Relaxed structures from a DFT study of an O vacancy near the interface of Al2O3 on 4H-SiC(0001)

They can include metastable forms and reference structures, such as a clean host or a free molecule. Learned potentials proposed many of the starting structures, and made any amorphous part.

A periodic cell (Al100C150H8O161Si150, charge +2), relaxed in HSE06:
569
Lattice="10.6706 11.0892 0 -11.5242 11.0892 0 0.2194 0.2714 24.2736" pbc="T T T"
C -3.355 11.887 0.128
C 7.747 11.895 0.11
C -0.776 3.09 0.224
C -3.79 3.753 0.206
C 4.274 4.441 0.206
C -4.618 6.659 0.218
C 0.439 8.211 0.229
C -5.516 9.632 0.179
C 5.586 9.637 0.183
C -1.207 14.171 0.222
C -4.219 14.835 0.227
C 3.848 15.534 0.173
C -5.038 17.747 0.235
C -0.001 19.303 0.198
C -2.853 20.007 0.247
C 0.051 0.105 0.267
C -7.675 7.525 0.256
C 3.428 7.513 0.282
C -2.421 8.911 0.255
C -8.522 10.49 0.252
C 2.582 10.479 0.296
C -0.377 11.176 0.311
C -6.359 12.609 0.325
C 4.739 12.609 0.318
C 2.204 2.344 0.392
C 1.29 5.24 0.398
C -1.642 5.981 0.432
C 1.783 13.428 0.377
C 0.854 16.327 0.359
C -2.072 17.069 0.432
Si -2.496 2.527 0.789
Si -6.366 6.198 0.759
Si 4.738 6.192 0.781
Si -4.21 8.402 0.792
Si 6.891 8.405 0.799
Si 8.996 10.687 0.844
Si -5.048 11.355 0.812
Si 6.055 11.362 0.805
Si -2.925 13.609 0.802
Si 5.173 14.363 0.839
Si 0.449 1.845 0.891
Si -3.373 5.452 0.903
Si 1.704 7.016 0.889
Si -7.186 9.216 0.891
Si 3.921 9.209 0.909
Si -10.233 9.906 0.869
Si 0.87 9.9 0.91
Si -2.106 10.68 0.866
Si 0.026 12.93 0.889
Si -5.923 14.357 0.861
Si -3.798 16.537 0.917
Si 1.269 18.109 0.854
Si 2.63 4.056 1.032
Si -1.189 7.699 0.997
Si -8.043 12.162 0.987
Si 3.059 12.164 0.996
Si 2.201 15.148 1.002
Si -1.618 18.792 0.986
Si -0.398 4.743 1.064
Si -0.825 15.83 1.056
C -2.506 2.52 2.721
C -6.373 6.227 2.699
C 4.733 6.223 2.717
C -4.2 8.437 2.713
C 6.9 8.437 2.719
C 9.017 10.667 2.747
C -5.063 11.382 2.732
C 6.037 11.385 2.725
C -2.931 13.606 2.734
C 5.166 14.357 2.747
C 0.482 1.802 2.783
C -3.375 5.469 2.788
C 1.747 6.965 2.79
C -7.217 9.206 2.77
C 3.886 9.2 2.783
C -10.192 9.926 2.767
C 0.908 9.921 2.794
C -2.085 10.662 2.763
C -8.059 12.143 2.832
C 3.039 12.144 2.837
C 0.056 12.889 2.784
C -5.927 14.354 2.764
C 2.181 15.114 2.848
C -3.798 16.556 2.8
C 1.315 18.057 2.766
C -1.651 18.794 2.842
C 2.613 4.021 2.87
C -0.387 4.738 2.893
C -1.223 7.703 2.85
C -0.814 15.827 2.887
Si -1.237 1.299 3.39
Si -2.111 4.23 3.428
Si -5.093 4.995 3.379
Si 3.045 5.756 3.426
Si -2.948 7.201 3.405
Si -5.922 7.947 3.353
Si 5.182 7.945 3.366
Si -8.919 8.69 3.406
Si 2.183 8.688 3.421
Si -0.807 9.437 3.424
Si -3.791 10.157 3.383
Si 7.312 10.16 3.375
Si -6.761 10.906 3.417
Si 4.339 10.907 3.416
Si -9.777 11.643 3.419
Si 1.321 11.644 3.425
Si -1.664 12.386 3.401
Si -4.638 13.11 3.375
Si 6.457 13.115 3.361
Si -7.616 13.871 3.445
Si 3.475 13.877 3.433
Si -2.534 15.319 3.441
Si -5.511 16.081 3.399
Si 2.609 16.849 3.411
Si -3.37 18.29 3.412
Si -1.232 20.528 3.414
Si 0.903 3.506 3.466
Si 0.054 6.474 3.465
Si 0.474 14.596 3.464
Si -0.373 17.566 3.46
C -1.235 1.293 5.292
C 0.907 3.5 5.339
C -2.101 4.236 5.313
C 3.042 5.734 5.317
C 0.052 6.464 5.339
C -2.951 7.204 5.297
C -5.929 7.943 5.269
C 5.171 7.942 5.279
C -8.915 8.682 5.306
C 2.183 8.68 5.313
C -0.807 9.431 5.311
C -3.795 10.154 5.287
C 7.304 10.156 5.279
C -6.776 10.898 5.307
C 4.319 10.898 5.306
C -9.772 11.638 5.311
C 1.323 11.636 5.312
C -1.663 12.38 5.305
C -4.648 13.107 5.286
C 6.446 13.112 5.271
C -7.625 13.856 5.326
C 3.46 13.858 5.316
C 0.473 14.589 5.34
C -2.526 15.325 5.328
C -5.51 16.078 5.3
C 5.577 16.078 5.278
C 2.605 16.826 5.306
C -0.377 17.556 5.339
C -3.373 18.292 5.307
C -1.232 20.522 5.305
Si 0.471 1.775 5.936
Si 2.618 4.002 5.936
Si -0.385 4.73 5.932
Si -3.385 5.477 5.904
Si 4.747 6.224 5.932
Si 1.761 6.956 5.941
Si -1.242 7.702 5.917
Si -4.229 8.436 5.92
Si 6.873 8.436 5.922
Si -7.203 9.172 5.928
Si 3.892 9.17 5.929
Si 0.901 9.911 5.931
Si -2.094 10.655 5.926
Si 9.006 10.657 5.917
Si -5.071 11.382 5.926
Si 6.026 11.386 5.911
Si -8.06 12.128 5.93
Si 3.032 12.127 5.926
Si 0.044 12.862 5.942
Si -2.953 13.602 5.937
Si 8.146 13.6 5.916
Si -5.915 14.349 5.927
Si 5.17 14.35 5.905
Si 2.181 15.095 5.937
Si -0.813 15.826 5.949
Si -3.802 16.568 5.934
Si 4.31 17.313 5.917
Si 1.329 18.049 5.948
Si -1.665 18.794 5.932
Si 0.476 21 5.933
C 0.472 1.772 7.826
C 2.618 3.993 7.823
C -0.384 4.724 7.816
C -3.381 5.473 7.784
C 4.743 6.218 7.826
C 1.757 6.939 7.825
C -1.241 7.694 7.795
C -4.231 8.43 7.816
C 6.866 8.434 7.814
C -7.206 9.169 7.831
C 3.88 9.165 7.832
C 0.901 9.893 7.818
C -2.095 10.645 7.82
C 9.002 10.655 7.806
C -5.08 11.372 7.82
C 6.012 11.378 7.801
C -8.063 12.125 7.816
C 3.025 12.119 7.814
C 0.047 12.851 7.829
C -2.959 13.597 7.83
C 8.141 13.597 7.808
C -5.913 14.348 7.816
C 5.163 14.346 7.789
C 2.176 15.085 7.824
C -0.815 15.82 7.833
C -3.795 16.571 7.821
C 4.306 17.308 7.809
C 1.327 18.036 7.837
C -1.667 18.793 7.814
C 0.478 20.989 7.82
Si -0.824 2.998 8.431
Si 1.33 5.211 8.436
Si -1.674 5.969 8.396
Si -4.656 6.701 8.434
Si 0.468 8.163 8.427
Si -2.523 8.914 8.442
Si 8.571 8.93 8.447
Si -0.379 11.117 8.445
Si 7.707 11.87 8.434
Si -6.349 12.62 8.434
Si 4.736 12.618 8.415
Si -9.337 13.358 8.443
Si 1.757 13.358 8.448
Si -1.245 14.083 8.437
Si 6.862 14.844 8.413
Si -7.193 15.574 8.442
Si 3.886 15.579 8.43
Si -0.807 22.216 8.435
Si 3.457 7.438 8.46
Si -5.502 9.65 8.491
Si 5.588 9.655 8.462
Si -8.489 10.403 8.456
Si 2.596 10.399 8.46
Si -3.386 11.865 8.454
Si -4.218 14.86 8.473
Si 0.891 16.31 8.467
Si -2.091 17.072 8.457
Si -5.07 17.797 8.463
Si 3.03 18.538 8.466
Si 0.04 19.263 8.456
C -0.843 2.994 10.34
C 1.328 5.186 10.347
C -1.672 5.963 10.261
C -4.652 6.682 10.314
C 0.471 8.128 10.317
C -2.512 8.898 10.337
C 8.562 8.945 10.331
C -0.372 11.086 10.34
C 7.68 11.869 10.338
C -6.35 12.624 10.307
C 4.726 12.623 10.289
C -1.253 14.06 10.311
C 6.854 14.848 10.308
C -7.192 15.564 10.338
C 3.88 15.569 10.325
C -2.076 17.089 10.334
C -5.074 17.796 10.349
C -0.806 22.209 10.32
C 3.435 7.422 10.382
C -5.496 9.63 10.432
C 5.567 9.647 10.373
C -8.491 10.414 10.36
C 2.582 10.396 10.383
C -3.398 11.846 10.358
C -9.337 13.365 10.356
C 1.762 13.359 10.361
C -4.21 14.877 10.397
C 0.884 16.291 10.379
C 3.021 18.536 10.372
C 0.047 19.253 10.352
Si 0.466 1.757 10.9
Si 2.639 3.989 10.939
Si -0.411 4.736 10.876
Si -3.364 5.478 10.922
Si 4.76 6.201 10.948
Si 1.728 6.896 10.935
Si -1.239 7.655 10.903
Si -2.096 10.618 10.921
Si 8.99 10.664 10.922
Si -8.046 12.142 10.94
Si 0.042 12.835 10.899
Si -2.962 13.581 10.892
Si 8.093 13.593 10.871
Si 5.16 14.339 10.905
Si 2.182 15.088 10.948
Si 4.32 17.296 10.938
Si 0.472 20.971 10.947
Si -4.196 8.36 11.032
Si 6.864 8.423 11.011
Si 3.862 9.149 10.961
Si -7.227 9.169 11.005
Si 0.884 9.829 10.975
Si -5.116 11.38 11.001
Si 5.963 11.379 10.964
Si 3.043 12.137 10.955
Si -5.91 14.336 10.959
Si -0.855 15.799 10.953
Si 1.314 18.009 10.975
Si -1.676 18.818 10.974
Si -3.752 16.639 11.052
H 0.468 1.745 12.382
H 4.696 6.17 12.448
H 0.077 12.778 12.372
H 4.311 17.265 12.43
O -0.509 4.862 12.504
O 7.964 13.622 12.546
O -0.994 15.675 12.534
O 2.816 4.026 12.617
O -3.175 5.48 12.556
O -1.182 7.621 12.605
O -4.029 8.104 12.605
O 6.895 8.32 12.611
O 3.718 9.22 12.628
O 0.832 9.496 12.63
O -1.991 10.606 12.564
O 9.077 10.809 12.556
O 5.743 11.436 12.597
O -5.318 11.512 12.649
O -7.938 12.239 12.613
O 3.19 12.207 12.635
O -3.052 13.503 12.553
O -5.949 14.227 12.632
O 5.144 14.273 12.58
O 2.337 15.12 12.63
O 1.401 17.975 12.642
O -1.783 19.027 12.623
O 0.442 20.801 12.593
O 1.669 6.804 12.654
O -7.369 9.313 12.661
O -3.578 16.862 12.663
Al 4.246 10.824 13.423
Al -2.02 4.216 13.503
Al -6.863 10.932 13.546
Al -3.402 18.539 13.543
Al -7.622 13.892 13.599
Al 3.537 14.01 13.57
Al -2.941 7.15 13.65
Al 2.059 8.439 13.685
Al -0.885 9.264 13.658
Al 9.132 12.253 13.747
Al -4.595 13.333 13.663
Al -2.143 15 13.67
Al 1.55 19.639 13.671
Al -1.356 20.605 13.698
Al -0.073 6.223 13.78
Al -1.875 11.963 13.796
Al 6.406 13.467 13.76
Al 2.699 5.401 13.927
Al 2.129 16.576 13.915
O -0.889 2.832 14.148
O -1.127 13.545 14.131
O -0.502 10.904 14.391
O 10.51 11.264 14.386
O -1.651 5.751 14.499
O -3.45 3.804 14.624
O 1.089 4.928 14.589
O -2.298 8.687 14.599
O 2.575 10.084 14.581
O -8.401 10.333 14.624
O -3.505 12.014 14.585
O 7.504 12.161 14.586
O -6.498 12.866 14.621
O 4.685 13.071 14.633
O -3.773 14.767 14.55
O -2.839 20.058 14.611
O 3.017 7.06 14.697
O 0.418 7.956 14.731
O -9.545 13.105 14.721
O 3.503 15.524 14.725
O 2.442 18.247 14.729
O 3.925 4.327 14.78
Al -9.967 11.34 14.835
O 1.676 12.887 14.83
O 0.015 19.883 14.764
Al 0.645 3.189 14.927
Al 1.146 11.206 14.955
O 0.859 15.689 14.952
O 5.075 10.473 15.083
Al 0.306 13.959 15.055
O -1.715 16.121 15.073
O -5.919 10.415 15.182
O -3.776 17.885 15.247
O -3.79 6.82 15.263
Al 6.647 11.175 15.731
Al -3.512 16.156 15.69
Al -3.374 5.177 15.757
Al -4.368 11.12 15.782
Al 3.747 9.616 16.022
Al -0.282 16.572 16.002
Al -7.3 9.65 16.082
Al -2.98 8.272 16.186
Al 4.259 12.46 16.22
Al -3.351 19.493 16.209
Al -6.707 12.431 16.3
Al -6.907 15.45 16.404
Al 3.981 15.513 16.413
Al 3.03 7.107 16.478
Al 2.398 18.29 16.488
O 0.021 2.814 16.644
O -10.433 10.941 16.567
O 0.608 10.874 16.617
O -0.512 13.532 16.629
O 0.534 18 16.612
Al -0.04 19.717 16.555
Al 0.43 7.996 16.709
O 2.197 8.773 16.7
O -5.144 15.409 16.725
O -8.839 8.951 16.815
O 5.785 15.502 16.771
O -6.624 8.037 16.873
O 4.536 8.123 16.869
O -3.623 9.96 16.871
O 7.347 10.035 16.868
O 3.384 11.107 16.942
O -5.038 12.448 16.878
O 5.913 12.437 16.867
O -2.05 5.161 17.114
O -1.374 7.979 17.084
O -7.6 11.142 17.08
O -7.355 13.871 17.149
O -1.791 19.616 17.128
O 1.375 6.481 17.171
O 3.653 13.877 17.152
O 3.669 5.579 17.316
O -2.579 16.163 17.314
O 2.817 16.651 17.263
Al 0.308 1.203 17.473
Al -1.263 3.645 17.607
O -3.797 7.446 17.72
Al -0.137 12.146 17.67
Al -4.606 13.997 17.738
Al 6.302 14.002 17.686
O -0.041 15.816 17.671
O -4.22 18.558 17.715
Al 1.844 10.394 17.796
Al -1.439 14.678 17.753
Al -9.203 10.54 17.856
O 8.009 13.767 17.957
O -2.925 13.731 18.134
Al -2.253 6.642 18.235
Al -5.462 7.794 18.203
Al 5.659 7.844 18.246
Al 2.22 5.481 18.414
O 9.708 11.563 18.428
O -9.666 12.369 18.395
Al 1.485 16.279 18.447
Al -2.908 17.534 18.353
O 1.474 12.196 18.473
O 0.592 9.016 18.567
O -1.353 11.169 18.588
Al 2.887 13.216 18.613
Al -8.209 13.328 18.583
O 0.16 20.22 18.597
Al -3.929 10.278 18.665
Al 7.158 10.395 18.654
O -5.535 9.513 18.86
O 5.608 9.531 18.936
Al -1.591 20.067 18.943
O 2.327 3.749 19.048
Al -1.114 9.188 19.145
O -0.551 3.005 19.161
O 2.732 9.942 19.226
O -0.785 13.608 19.169
O 1.996 14.671 19.229
Al 8.711 12.706 19.348
O -8.425 10.088 19.357
Al -2.344 12.507 19.406
O -5.361 14.583 19.37
O 5.741 14.588 19.355
O -1.704 18.304 19.387
O -5.701 6.477 19.503
O -1.177 7.316 19.484
O -4.072 11.866 19.486
O 6.979 11.99 19.503
O -6.915 12.341 19.49
O 4.207 12.273 19.476
O -2.846 5.552 19.612
O 5.375 6.526 19.565
O -2.87 9.289 19.623
O 8.288 9.414 19.556
Al -6.778 10.504 19.655
Al 4.306 10.452 19.694
O 1.283 17.569 19.686
O 1.802 6.52 19.794
O -3.399 16.601 19.768
Al 1.39 19.559 19.817
Al -4.512 5.178 19.881
Al 1.835 8.445 19.853
Al 0.98 2.987 20.021
Al -5.06 16.246 19.975
Al 0.633 13.929 20.126
O -7.656 8.189 20.542
Al -5.691 13.235 20.521
Al 5.487 13.185 20.465
O 3.457 8.233 20.633
Al -1.638 6.304 20.903
Al -2.099 17.39 20.925
Al -6.653 6.917 21.031
O -0.873 9.751 20.971
O -10.054 12.586 20.998
O -1.279 20.848 20.974
Al 4.445 6.962 21.138
O 9.201 12.358 21.144
O 1.103 12.48 21.1
O 0.733 4.238 21.212
O -1.9 12.295 21.218
O 0.234 15.287 21.169
Al -2.574 9.185 21.436
Al 8.548 9.247 21.39
O -6.565 10.363 21.425
Al 1.066 16.932 21.427
Al 1.533 5.859 21.5
O 1.389 9.111 21.519
O 4.507 10.396 21.466
Al -0.365 11.405 21.531
Al 10.715 11.443 21.464
O 0.973 20.139 21.511
O 3.45 5.523 21.646
O -7.165 13.716 21.602
O 3.989 13.671 21.601
O 2.994 16.601 21.602
O -4.572 5.183 21.722
O -2.802 7.397 21.694
O -0.519 17.951 21.724
O -3.242 18.54 21.661
O -0.052 6.862 21.779
O -5.354 7.895 21.845
O -4.353 13.445 21.793
O 6.78 13.466 21.781
O -5.066 16.278 21.802
O 5.759 7.942 21.898
O 7.289 10.419 21.926
O -1.823 4.707 21.992
Al -8.048 9.363 22.023
O -3.815 10.372 21.969
O -2.285 15.804 22.019
Al 3.039 9.362 22.088
Al -8.618 12.583 22.131
Al 2.584 12.547 22.16
Al -3.277 12.05 22.385
Al 7.852 12.089 22.356
Al -3.418 3.99 22.512
Al -5.34 9.611 22.485
Al 5.781 9.664 22.491
Al -3.874 15.07 22.538
Al -0.431 19.644 22.517
Al -4.199 6.8 22.56
Al 0.021 8.537 22.564
Al 3.5 15.186 22.618
Al -4.606 17.923 22.582
Al 3.914 4.108 22.663
Al -0.236 4.235 22.741
Al -0.688 15.315 22.735
O -8.356 10.999 23.016
O 3.515 8.034 23.137
O -7.549 8.09 23.118
O -1.729 9.132 23.129
O 2.751 10.974 23.071
O -11.135 11.508 23.121
O -2.169 20.253 23.12
O 2.592 2.847 23.215
O -0.054 11.391 23.175
O 2.19 13.922 23.197
O 0.795 16.361 23.216
O 1.254 5.272 23.259
H -6.169 12.875 23.505
H 4.933 12.874 23.498
H -1.367 6.299 23.617
H -1.802 17.382 23.617
